Relaxed structures: Fddd Ag2SO4(111) on P42/mnm SnO2(100)

2 cells of Ag2SO4(111) on 5 of SnO2(100), with [1-10] along [01-1]; the film is strained by −0.9% and −3.1% in the plane and +3.3% along its normal. The learned potential PET-MAD placed the film on the substrate, for up to three pairs of terminations. DFT then relaxed up to 6 Å on each side of the interface, with the rest of the substrate held and the rest of the film rigid, and the same atoms of each slab alone.

The interface (32 Ag, 144 O, 16 S and 40 Sn atoms), relaxed in r2SCAN+rVV10:
232
Lattice="3.2048 4.7519 0 -9.6145 9.5039 0 0 0 51.2" pbc="T T F"
O -0.001 1.725 6.645
O -6.41 6.477 6.645
O -3.206 6.477 6.645
O -0.001 6.477 6.645
O -6.41 11.229 6.645
Sn -1.603 2.321 7.68
Sn -4.808 7.073 7.68
Sn -1.604 7.073 7.68
Sn -8.013 11.825 7.68
Sn -4.808 11.825 7.68
O -3.205 3.425 8.539
O 0 3.425 8.539
O -6.41 8.177 8.539
O -3.205 8.177 8.539
O -6.41 12.929 8.539
O -4.809 5.725 9.197
O -1.604 5.725 9.197
O 1.601 5.725 9.197
O -8.013 10.477 9.197
O -4.809 10.477 9.197
Sn -0.001 0.005 10.082
Sn -3.206 4.757 10.082
Sn -0.001 4.757 10.082
Sn -6.411 9.509 10.082
Sn -3.206 9.509 10.082
O -1.604 3.822 10.989
O 1.601 3.822 10.989
O -8.013 8.574 10.989
O -4.809 8.574 10.989
O -1.604 8.574 10.989
O 0 1.451 11.541
O -3.205 6.203 11.541
O 0 6.203 11.541
O -6.41 10.955 11.541
O -3.205 10.955 11.541
Sn -1.602 2.376 12.453
Sn 1.602 2.376 12.453
Sn -4.807 7.128 12.453
Sn -1.602 7.128 12.453
Sn -4.807 11.88 12.453
O -3.205 3.3 13.377
O 0 3.3 13.377
O -6.41 8.052 13.377
O -3.205 8.052 13.377
O -6.41 12.803 13.377
O -4.807 5.676 13.906
O -1.602 5.676 13.906
O 1.602 5.676 13.906
O -8.012 10.427 13.906
O -4.807 10.427 13.906
Sn 0 0 14.829
Sn -3.205 4.752 14.829
Sn 0 4.752 14.829
Sn -6.41 9.504 14.829
Sn -3.205 9.504 14.829
O -1.602 3.828 15.753
O 1.602 3.828 15.753
O -8.012 8.58 15.753
O -4.807 8.58 15.753
O -1.602 8.58 15.753
O 0 1.452 16.282
O -3.205 6.204 16.282
O 0 6.204 16.282
O -6.41 10.956 16.282
O -3.205 10.956 16.282
Sn -1.602 2.376 17.205
Sn 1.602 2.376 17.205
Sn -4.807 7.128 17.205
Sn -1.602 7.128 17.205
Sn -4.807 11.88 17.205
O -3.205 3.3 18.129
O 0 3.3 18.129
O -6.41 8.052 18.129
O -3.205 8.052 18.129
O -6.41 12.803 18.129
O -4.807 5.676 18.658
O -1.602 5.676 18.658
O 1.602 5.676 18.658
O -8.012 10.427 18.658
O -4.807 10.427 18.658
Sn 0 0 19.581
Sn -3.205 4.752 19.581
Sn 0 4.752 19.581
Sn -6.41 9.504 19.581
Sn -3.205 9.504 19.581
O -1.598 3.793 20.458
O 1.604 3.822 20.49
O -8.015 8.568 20.477
O -4.808 8.562 20.471
O -1.603 8.582 20.494
O -3.216 10.946 21.039
O 0.016 1.421 21.074
O -3.183 6.187 21.062
O -0.015 6.174 21.074
O -6.415 10.935 21.073
Sn -1.605 2.36 21.933
Sn -4.805 7.117 21.936
Sn 1.619 2.404 21.97
Sn -1.606 7.186 21.991
Sn -4.812 11.901 21.956
O -3.156 3.391 22.783
O -0.012 3.356 22.792
O -6.401 8.122 22.779
O -3.252 8.12 22.834
O -6.397 12.908 22.84
O -4.839 5.766 23.474
O -1.575 5.795 23.494
O -4.8 10.576 23.507
O 1.604 5.828 23.568
O -8.005 10.596 23.553
Sn 0.016 4.672 24.299
Sn -3.201 4.767 24.302
Sn -6.395 9.451 24.276
Sn -9.595 9.515 24.423
Sn -3.221 9.481 24.411
O -1.575 8.446 24.974
O 1.597 3.833 25.203
O -1.583 4.007 25.322
O -7.961 8.659 25.274
O -4.857 8.791 25.359
O -3.454 5.994 26.049
O -5.912 5.913 26.195
O 0.012 1.259 26.278
Ag -7.06 11.678 26.349
Ag -1.067 7.07 26.389
S -4.64 5.932 26.991
Ag -6.591 8.399 27.292
Ag -1.779 3.4 27.452
O -5.285 11.279 27.619
S 0.066 0.72 27.696
O 2.528 4.226 27.8
O -4.521 4.708 27.821
O -0.098 5.909 27.807
O -4.628 7.138 27.807
O -8.128 10.065 28.107
O -0.523 1.772 28.58
Ag -3.159 8.476 29.063
S -5.109 11.022 29.06
S -0.687 5.874 29.18
O -2.105 6.328 29.177
Ag 1.341 3.074 29.445
O -5.37 9.59 29.378
O -3.693 11.357 29.401
O -0.658 4.464 29.619
O -5.989 11.902 29.886
O 0.113 6.738 30.084
Ag -3.12 4.289 30.189
Ag -7.442 9.009 30.463
Ag 2.239 5.661 30.88
Ag -5.677 5.619 30.995
O -3.378 8.047 31.739
O 1.46 3.325 31.778
O -0.989 3.051 31.948
O -5.796 7.802 31.948
Ag -1.751 6.482 32.172
Ag -6.558 11.234 32.172
O -3.948 4.977 32.344
O -8.756 9.729 32.344
S 0.22 3.677 32.535
O 0.096 5.154 32.482
S -4.587 8.429 32.535
O -4.712 9.906 32.482
S -3.807 4.516 33.746
S -8.614 9.267 33.746
O -0.474 7.79 33.798
O -5.281 12.542 33.798
O 0.365 3.214 33.936
O -4.442 7.966 33.936
Ag 1.373 6.465 34.115
Ag -3.434 11.217 34.115
O -2.595 5.138 34.33
O -7.402 9.89 34.33
O 3 4.892 34.525
O -1.807 9.644 34.525
Ag -2.613 7.312 35.353
Ag -7.42 12.064 35.353
Ag -0.924 4.189 35.743
Ag -5.731 8.941 35.743
O -1.739 1.853 36.579
O -6.546 6.605 36.579
O -0.951 6.354 36.767
O -5.758 11.106 36.767
Ag -0.111 0.282 36.991
Ag -4.918 5.034 36.991
O 0.897 3.528 37.163
O -3.91 8.28 37.163
O -3.071 3.705 37.301
O -7.878 8.457 37.301
S 0.258 6.98 37.354
S -4.549 11.732 37.354
S 1.038 3.067 38.565
O -3.64 6.341 38.617
S -3.769 7.819 38.565
O -8.447 11.093 38.617
O 0.403 6.517 38.755
O -4.404 11.269 38.755
Ag -1.794 5.016 38.934
Ag -6.601 9.768 38.934
O 2.25 3.69 39.149
O -2.557 8.442 39.149
O -0.167 3.444 39.344
O -4.974 8.195 39.344
Ag -1.003 1.073 40.283
Ag -5.81 5.825 40.283
Ag -0.379 7.825 40.55
Ag -5.186 12.577 40.55
O -3.711 5.234 41.333
O -1.312 5.635 41.328
O -8.518 9.985 41.333
O -6.119 10.387 41.328
Ag 0.306 4.023 41.676
Ag -4.502 8.775 41.676
S -2.592 5.883 42.071
O -2.783 7.349 42.106
S -7.4 10.635 42.071
O -7.59 12.101 42.106
O -1.621 2.43 42.202
O -6.428 7.182 42.202
O 1.842 5.096 43.438
O -2.527 5.332 43.435
O -2.966 9.848 43.438
O -7.335 10.083 43.435
Ag -1.138 8.424 43.549
Ag -5.945 13.176 43.549
S -1.578 1.812 43.567
S -6.385 6.564 43.567
O 0.295 6.761 44.233
O -4.513 11.513 44.233
O -0.503 2.404 44.374
Ag -0.503 4.601 44.388
O -5.31 7.156 44.374
Ag -5.311 9.353 44.388

The strained slab of Fddd Ag2SO4(111) alone (32 Ag, 64 O and 16 S atoms), relaxed in r2SCAN+rVV10:
112
Lattice="3.2048 4.7519 0 -9.6145 9.5039 0 0 0 30.72" pbc="T T F"
Ag -2.981 6.986 6.493
Ag -7.788 11.737 6.493
O 1.806 4.435 6.564
O -3.001 9.187 6.564
O -3.795 4.82 6.699
O -8.603 9.572 6.699
Ag -2.364 3.159 7.375
S 2.888 5.026 7.368
Ag -7.171 7.911 7.375
S -1.919 9.778 7.368
O -0.531 1.742 7.486
O -0.977 6.232 7.475
O -5.338 6.494 7.486
O -5.785 10.985 7.476
O 2.935 4.412 8.732
O -1.873 9.164 8.732
O -0.729 4.236 8.844
O -5.536 8.988 8.844
S -0.912 5.706 8.85
S -5.719 10.458 8.851
Ag 1.012 2.827 9.211
Ag -3.795 7.579 9.211
O -2.19 5.977 9.592
O 0.219 6.361 9.568
O -6.997 10.729 9.591
O -4.588 11.112 9.568
Ag -3.104 3.77 10.366
Ag -7.911 8.522 10.367
Ag -0.894 1.016 10.654
Ag -5.701 5.768 10.654
O 1.482 3.417 11.557
O -3.325 8.169 11.557
O -0.939 3.159 11.761
O -5.746 7.911 11.761
Ag -1.701 6.591 11.985
Ag -6.508 11.343 11.985
O -3.898 5.085 12.157
O -8.706 9.837 12.157
S 0.27 3.785 12.348
O 0.146 5.262 12.295
S -4.537 8.537 12.348
O -4.662 10.014 12.295
S -3.757 4.624 13.559
O -0.424 7.898 13.611
S -8.564 9.376 13.559
O -5.231 12.65 13.611
O 0.415 3.322 13.749
O -4.392 8.074 13.749
Ag -1.782 1.822 13.928
Ag -6.589 6.574 13.928
O -2.545 5.247 14.143
O -7.352 9.999 14.143
O -0.155 0.249 14.338
O -4.962 5.001 14.338
Ag -2.563 7.421 15.166
Ag -7.37 12.173 15.166
Ag -0.874 4.298 15.556
Ag -5.681 9.049 15.556
O -1.689 1.962 16.392
O -6.496 6.714 16.392
O -0.901 6.463 16.58
O -5.708 11.215 16.58
Ag -0.061 0.391 16.804
Ag -4.868 5.143 16.804
O 0.947 3.637 16.976
O -3.86 8.389 16.976
O -3.021 3.814 17.114
O -7.828 8.566 17.114
S 0.308 7.089 17.167
S -4.499 11.841 17.167
S 1.088 3.176 18.378
O -3.59 6.45 18.43
S -3.719 7.928 18.378
O -8.398 11.202 18.43
O 0.453 6.626 18.568
O -4.354 11.378 18.568
Ag -1.744 5.125 18.747
Ag -6.551 9.877 18.747
O 2.3 3.798 18.962
O -2.507 8.55 18.962
O -0.117 3.552 19.157
O -4.924 8.304 19.157
Ag -0.953 1.182 20.096
Ag -5.76 5.934 20.096
Ag -0.328 7.933 20.363
Ag -5.136 12.685 20.363
O -3.661 5.342 21.146
O -1.262 5.744 21.14
O -8.468 10.094 21.146
O -6.069 10.496 21.14
Ag 0.356 4.132 21.488
Ag -4.452 8.884 21.488
S -2.542 5.992 21.884
O -2.733 7.458 21.919
S -7.35 10.743 21.884
O -7.54 12.21 21.919
O -1.571 2.539 22.015
O -6.378 7.291 22.015
O -2.478 5.44 23.248
O -7.285 10.192 23.248
O 1.892 5.205 23.251
O -2.916 9.957 23.251
S -1.528 1.921 23.38
S -6.335 6.673 23.38
Ag -1.088 8.532 23.362
Ag -5.895 13.284 23.362
O 0.345 6.869 24.046
O -4.463 11.621 24.046
O -0.453 2.513 24.187
Ag -0.453 4.71 24.201
O -5.26 7.265 24.187
Ag -5.261 9.462 24.201
